Relaxed surfaces of TiAl2O5 (C2/c)

Miller indices refer to the conventional cell with roughly a = 9.6 Å, b = 4.9 Å, c = 6.9 Å, beta = 111.7°. A slab's termination, or an adsorbate's site, needn't be the most stable one. Unless it was free, the lattice is the bulk crystal's, which may come from another functional.

A (10-1) slab (32 Al, 80 O and 16 Ti atoms), relaxed in r2SCAN:
128
Lattice="9.5418 0 0 0 9.8161 0 0 0 27.5254" pbc="T T F"
O 1.572 3.835 7.386
O 6.343 8.435 7.386
O 7.576 0.8 8.125
O 2.805 1.654 8.125
O 7.322 5.577 8.072
O 2.552 6.694 8.072
Al 1.03 2.483 8.478
Al 5.801 9.787 8.478
O 4.211 4.186 8.552
Ti 2.303 4.866 8.563
Ti 7.073 7.404 8.563
O 8.982 8.085 8.552
O 8.867 3.184 8.683
O 4.096 9.086 8.683
Al 5.717 5.047 8.802
Al 0.946 7.223 8.802
O 0.63 0.751 8.944
O 5.401 1.703 8.944
Ti 2.513 0.199 9.131
Ti 7.283 2.255 9.131
O 0.536 5.583 9.147
O 5.307 6.687 9.147
Al 3.888 2.594 9.405
Al 8.51 4.826 9.449
Al 3.739 7.444 9.449
Al 8.659 9.676 9.405
O 2.028 3.249 9.838
O 6.799 9.021 9.838
O 6.694 4.052 9.907
O 1.923 8.218 9.907
O 3.028 5.986 10.543
O 7.799 6.284 10.543
O 3.057 1.064 10.621
O 7.828 1.39 10.621
O 4.175 3.252 11.209
O 8.946 9.018 11.209
O 8.868 4.097 11.279
O 4.097 8.173 11.279
Al 2.222 2.519 11.606
Al 6.993 9.751 11.606
Al 7.015 4.829 11.676
Al 2.244 7.441 11.676
O 5.433 0.777 11.925
O 0.662 1.677 11.925
O 5.443 5.667 11.932
O 0.672 6.603 11.932
Ti 3.637 4.963 11.981
Ti 8.408 7.307 11.981
Ti 8.5 2.489 12.318
Ti 3.729 9.781 12.318
O 6.714 3.198 12.426
O 1.94 4.15 12.363
O 6.711 8.12 12.363
O 1.943 9.072 12.426
Al 0.355 0.034 12.69
Al 5.126 2.42 12.69
Al 0.378 4.965 12.699
Al 5.149 7.305 12.699
O 8.017 0.725 13.039
O 3.246 1.729 13.039
O 8.042 5.666 13.049
O 3.271 6.604 13.049
O 4.308 3.893 13.729
O 9.079 8.377 13.729
O 9.098 3.469 13.797
O 4.327 8.801 13.797
O 0.593 0.758 14.477
O 5.364 1.696 14.477
O 0.618 5.633 14.487
O 5.389 6.637 14.487
Al 8.257 0.057 14.826
Al 3.486 2.397 14.826
Al 8.28 4.942 14.835
Al 3.509 7.329 14.835
O 6.692 4.164 15.1
O 1.921 8.106 15.1
O 1.924 3.212 15.163
Ti 4.906 4.873 15.208
Ti 0.135 7.398 15.208
O 6.694 9.058 15.163
Ti 4.998 0.055 15.544
Ti 0.227 2.399 15.544
O 3.192 0.759 15.593
O 7.963 1.695 15.593
O 3.202 5.686 15.6
O 7.973 6.585 15.6
Al 6.391 2.533 15.849
Al 1.62 9.737 15.849
Al 1.642 4.843 15.92
Al 6.413 7.427 15.92
O 4.538 3.265 16.247
O 9.309 9.005 16.247
O 9.23 4.11 16.317
O 4.459 8.161 16.317
O 5.578 5.972 16.904
O 0.807 6.298 16.904
O 5.606 1.078 16.982
O 0.836 1.376 16.982
O 6.712 3.31 17.619
O 1.941 8.96 17.619
O 1.836 4.113 17.687
O 6.607 8.157 17.687
Al 4.896 2.536 18.076
Al 9.518 4.768 18.121
Al 4.747 7.502 18.121
Al 0.125 9.734 18.076
O 8.099 0.675 18.378
O 3.328 1.779 18.378
Ti 6.122 5.107 18.395
Ti 1.351 7.163 18.395
O 8.005 5.659 18.582
O 3.234 6.611 18.582
Al 2.918 0.139 18.724
Al 7.689 2.315 18.724
O 4.539 4.178 18.843
O 9.31 8.092 18.843
Ti 1.561 2.496 18.963
O 9.195 3.177 18.973
Al 2.834 4.879 19.048
Al 7.605 7.391 19.048
O 4.424 9.094 18.973
Ti 6.332 9.775 18.963
O 1.059 5.708 19.401
O 5.83 6.562 19.401
O 1.312 0.668 19.453
O 6.083 1.786 19.453
O 2.292 3.527 20.139
O 7.063 8.743 20.139

A (10-1) slab (16 Al, 40 O and 8 Ti atoms), relaxed in r2SCAN with the first 26 atoms held:
64
Lattice="4.9081 0 0 0 9.5418 0 0 0 26.8074" pbc="T T F"
O 3.227 0.677 11.232
O 4.135 5.448 11.232
Ti 0 3.701 11.442
Ti 2.454 8.472 11.442
O 0.773 1.953 11.652
O 1.681 6.724 11.652
Al 4.868 0.392 11.998
Al 2.494 5.163 11.998
O 3.217 3.247 12.327
O 4.145 8.018 12.327
O 1.017 4.317 13.045
O 1.437 9.088 13.045
O 4.145 0.617 13.763
O 3.217 5.388 13.763
Al 2.494 3.472 14.092
Al 4.868 8.243 14.092
O 1.681 1.911 14.438
O 0.773 6.682 14.438
Ti 2.454 0.163 14.648
Ti 0 4.934 14.648
O 4.135 3.187 14.858
O 3.227 7.958 14.858
Al 0.04 1.625 15.204
Al 2.414 6.396 15.204
O 1.691 4.481 15.533
O 0.763 9.252 15.533
O 3.092 2.557 7.343
O 4.27 7.328 7.343
O 0.705 4.131 7.808
O 1.749 8.902 7.808
Al 2.564 0.92 8.005
Al 4.798 5.691 8.005
O 4.253 0.522 8.255
Ti 4.742 2.437 8.317
O 3.11 5.293 8.255
Ti 2.62 7.208 8.317
Al 2.294 3.761 8.719
Al 0.16 8.532 8.719
O 1.579 1.916 9.115
O 0.875 6.687 9.115
O 3.811 3.003 9.791
O 3.551 7.773 9.791
O 1.674 4.115 10.46
O 0.78 8.886 10.46
Al 2.402 2.246 11.022
Al 0.052 7.017 11.022
O 3.437 0.784 16.153
O 3.925 5.555 16.153
O 0.754 1.845 16.881
O 1.7 6.616 16.881
Al 0.011 0.014 17.348
Al 2.443 4.785 17.348
O 3.273 3.24 17.702
O 4.089 8.011 17.702
Ti 2.429 1.471 18.096
O 0.78 4.461 18.082
Ti 0.025 6.242 18.096
O 1.674 9.232 18.082
Al 0.024 2.806 18.246
Al 2.43 7.577 18.246
O 4.107 1.058 18.68
O 3.255 5.829 18.68
O 1.381 2.255 19.33
O 1.074 7.026 19.33

A (11-2) slab (16 Al, 40 O and 8 Ti atoms), relaxed in r2SCAN:
64
Lattice="5.368 0 0 -1.3241 9.9389 0 0 0 26.1687" pbc="T T F"
O 0.845 5.276 7.347
O 2.386 7.488 7.953
O -0.29 8.235 8.078
O 0.274 0.583 8.439
Al 1.3 4.008 8.441
Ti 0.842 6.744 8.396
Al 3.366 8.816 8.443
O 3.218 0.086 8.596
O 2.752 3.022 8.647
Ti 4.257 1.621 8.938
O -0.214 3.318 8.909
Al 0.363 9.479 9.326
Al 3.785 4.41 9.481
O -0.724 5.934 9.59
O 1.996 5.193 9.653
O 3.784 8.709 10.255
O 0.84 7.956 10.39
O 1.527 0.724 10.779
O 4.171 1.534 10.805
Al -0.819 7.086 10.946
O 3.504 3.841 11.212
Al 2.393 2.171 11.353
O 1.021 3.339 11.488
Ti 1.899 5.12 11.561
O 2.923 6.696 11.74
Ti 4.041 9.866 11.709
O 0.361 6.094 12.108
Al 1.502 7.862 12.14
Al 4.811 2.91 12.206
O 2.374 9.387 12.534
O -0.317 8.573 12.579
O 0.045 1.374 13.105
O 3.001 2.104 13.064
O 4.716 4.031 13.635
O 2.038 4.845 13.59
Al 3.603 0.569 13.963
Al 0.22 5.556 14.029
O 1.361 7.324 14.06
O 4.167 6.722 14.428
Ti 3.049 3.551 14.46
Ti -0.177 8.298 14.608
O 2.025 0.14 14.681
Al 0.653 1.308 14.815
O 3.586 9.577 14.957
Al 2.541 6.331 15.223
O 4.243 1.945 15.363
O 1.519 2.755 15.389
O 0.882 5.462 15.779
O 3.306 4.709 15.913
O -0.275 8.224 16.516
O 2.446 7.484 16.579
Al 3.305 9.008 16.688
Al 1.359 3.939 16.842
Ti 4.157 1.858 17.231
O 3.26 0.161 17.26
O 0.294 0.457 17.521
O -0.173 3.393 17.573
O 2.772 2.896 17.73
Al 3.724 4.601 17.726
Al 0.422 9.41 17.728
Ti 0.88 6.674 17.773
O 2.012 5.182 18.09
O -0.664 5.93 18.215
O 0.877 8.142 18.822

A (31-4) slab (28 Al, 70 O and 14 Ti atoms), relaxed in r2SCAN:
112
Lattice="8.7746 0 0 -0.2714 10.7267 0 0 0 26.8679" pbc="T T F"
O 2.4 7.277 7.564
O 2.276 9.99 8.039
O 6.599 5.663 8.298
O 0.935 1.24 8.38
O 8.159 3.575 8.458
Ti 1.494 8.479 8.513
O 1.339 5.05 8.569
Al 8.35 5.531 8.725
Al 2.786 0.837 8.767
O 2.996 2.693 8.789
Ti 1.131 3.116 8.775
O -0.174 7.378 8.85
Al 2.622 6.153 8.883
O 6.812 9.777 8.903
O 4.677 0.934 9
Al 8.462 0.244 9.124
O 7.36 1.34 9.913
O 5.701 3.529 9.935
Ti 5.939 5.458 9.88
O 4.012 5.772 9.877
Ti 5.889 0.026 10.019
O 2.442 7.659 9.991
O 0.263 9.678 9.991
Al 7.543 8.386 10.055
Al 4.321 2.432 10.175
Al 7.435 3.091 10.174
O 6.02 7.394 10.268
O 7.841 5.059 10.445
O 2.653 0.874 10.6
O 0.723 3.114 10.576
Al 4.305 7.72 10.579
O 4.29 9.476 10.583
O 3.325 3.375 11.394
O 5.029 1.165 11.502
O 6.966 9.729 11.522
O 1.684 5.572 11.574
O -0.154 7.749 11.618
Al 3.327 10.47 11.783
Ti 1.915 2.131 11.864
Al 0.191 4.569 11.884
Al 3.47 5.1 11.882
Ti 1.675 7.505 11.888
Al 0.094 9.86 11.892
O 7.45 3.145 12.088
O 3.694 7.101 12.13
O 1.899 9.378 12.055
O 0.45 0.916 12.172
O 5.345 5.254 12.199
O 3.076 1.189 13.111
O 1.012 3.346 13.096
O 7.998 5.507 13.102
O 4.463 9.985 13.225
Al 8.203 1.913 13.329
O 6.272 7.708 13.289
Al 5.076 1.28 13.392
Ti 6.544 4.264 13.434
Ti 6.408 9.627 13.434
Al 4.885 6.615 13.539
Al 8.012 7.248 13.476
O 6.816 0.82 13.579
O 8.353 9.27 13.643
O 5.09 3.021 13.766
O 3.302 5.183 13.772
O 1.237 7.34 13.757
O 0.62 1.427 14.738
O 7.743 3.274 14.669
O 3.864 7.612 14.696
O 5.638 5.383 14.78
O 2.143 9.877 14.813
Ti 2.639 1.023 14.979
Al 0.843 3.429 14.986
Al 4.123 3.959 14.984
Ti 2.399 6.398 15.004
Al 3.948 9.395 14.976
Al 0.715 8.785 15.085
O 4.467 0.779 15.25
O 2.629 2.956 15.294
O 5.851 9.526 15.346
O 8.059 7.363 15.366
O 0.989 5.153 15.473
Al 0.009 0.808 16.289
O 3.59 5.415 16.292
O 1.66 7.654 16.268
O 8.526 9.779 16.285
O 5.247 3.469 16.423
O 7.068 1.134 16.6
Al 5.653 5.437 16.694
Al -0.008 6.096 16.693
Al 5.545 0.142 16.813
Ti 7.199 8.502 16.849
O 1.872 0.869 16.877
O 7.387 4.999 16.933
O 3.779 9.577 16.877
O 0.302 2.757 16.991
Ti 7.149 3.07 16.988
O 5.728 7.188 16.955
Al 4.626 8.284 17.743
O 8.411 7.595 17.868
O 4.487 1.15 18.018
Al 1.691 2.375 17.985
O 6.004 9.478 17.965
Al 4.738 2.997 18.143
Ti 3.182 5.412 18.093
O 1.318 5.836 18.079
Al 1.527 7.691 18.101
O 2.974 3.478 18.299
Ti 2.82 0.049 18.355
O 4.929 4.954 18.409
O 3.378 7.288 18.488
O 6.489 2.865 18.57
O 1.766 9.265 18.829
O 1.914 1.252 19.304
